Relaxed structures: P-3m1 Sb2Te(0001) on Fd-3m LiGa(111)

1 cell of Sb2Te(0001) on 1 of LiGa(111), with [1-210] along [10-1]; the film is strained by +0.6% and +0.6% in the plane and −0.7% along its normal. The learned potential PET-MAD placed the film on the substrate, for up to three pairs of terminations. DFT then relaxed up to 6 Å on each side of the interface, with the rest of the substrate held and the rest of the film rigid, and the same atoms of each slab alone.

The interface (8 Ga, 8 Li, 6 Sb and 3 Te atoms), relaxed in r2SCAN+rVV10:
25
Lattice="4.341 0 0 -2.1705 3.7594 0 0 0 43.2" pbc="T T F"
Li 4.338 0.001 6.548
Ga 2.169 1.25 7.591
Ga 0 2.504 8.304
Li 2.168 3.758 9.282
Li 2.166 1.25 10.235
Ga -0.001 2.504 11.113
Ga 0 0 12
Li 2.171 1.253 12.886
Li 0 2.506 13.773
Ga 0 0 14.659
Ga 2.198 1.239 15.573
Li 0.026 2.495 16.352
Li -2.144 3.75 17.406
Ga 2.19 1.244 18.339
Ga 0.042 2.486 18.996
Li -2.138 3.726 20.228
Sb -0.017 2.452 21.881
Sb 2.086 3.725 23.489
Sb 2.147 1.191 25.51
Sb -0.073 2.464 27.059
Te 2.098 3.717 29.592
Sb 2.098 1.211 31.271
Te -0.072 2.466 33.178
Sb 2.102 3.722 35.131
Te 2.098 1.212 36.797

The strained slab of P-3m1 Sb2Te(0001) alone (6 Sb and 3 Te atoms), relaxed in r2SCAN+rVV10:
9
Lattice="4.341 0 0 -2.1705 3.7594 0 0 0 28.8" pbc="T T F"
Sb 0.079 2.4 6.825
Sb -2.095 3.655 8.342
Sb 2.207 1.169 10.667
Sb 0.032 2.425 12.176
Te 2.203 3.678 14.709
Sb 2.203 1.171 16.388
Te 0.033 2.426 18.295
Sb 2.207 3.682 20.248
Te 2.203 1.172 21.915

The interface (8 Ga, 8 Li, 6 Sb and 3 Te atoms), relaxed in r2SCAN+rVV10:
25
Lattice="4.341 0 0 -2.1705 3.7594 0 0 0 44.8" pbc="T T F"
Li 4.338 0.001 7.16
Ga 2.169 1.25 8.202
Ga 0 2.504 8.916
Li 2.168 3.758 9.893
Li 2.166 1.25 10.846
Ga -0.001 2.504 11.725
Ga 0 0 12.612
Li 2.171 1.253 13.498
Li 0 2.506 14.384
Ga 0 0 15.27
Ga 2.194 1.241 16.182
Li 0.01 2.503 16.965
Li 4.332 0.012 18.067
Ga 2.141 1.278 18.93
Ga -0.01 2.52 19.579
Li -0.004 0.019 21.051
Te 0.013 2.519 22.444
Sb 2.186 1.268 24.428
Te -2.114 3.755 26.213
Sb 0.06 2.5 28.184
Te 2.231 1.246 29.863
Sb -2.111 3.753 32.396
Sb 0.061 2.495 33.897
Sb 2.227 1.256 36.187
Sb -2.111 3.758 37.692

The strained slab of P-3m1 Sb2Te(0001) alone (6 Sb and 3 Te atoms), relaxed in r2SCAN+rVV10:
9
Lattice="4.341 0 0 -2.1705 3.7594 0 0 0 28.8" pbc="T T F"
Te -0.006 2.542 6.854
Sb 2.195 1.271 8.513
Te -0.006 0.034 10.466
Sb 0.008 2.531 12.41
Te 2.179 1.278 14.089
Sb 0.008 0.025 16.622
Sb 0.009 2.527 18.123
Sb 2.175 1.287 20.413
Sb 0.008 0.03 21.918
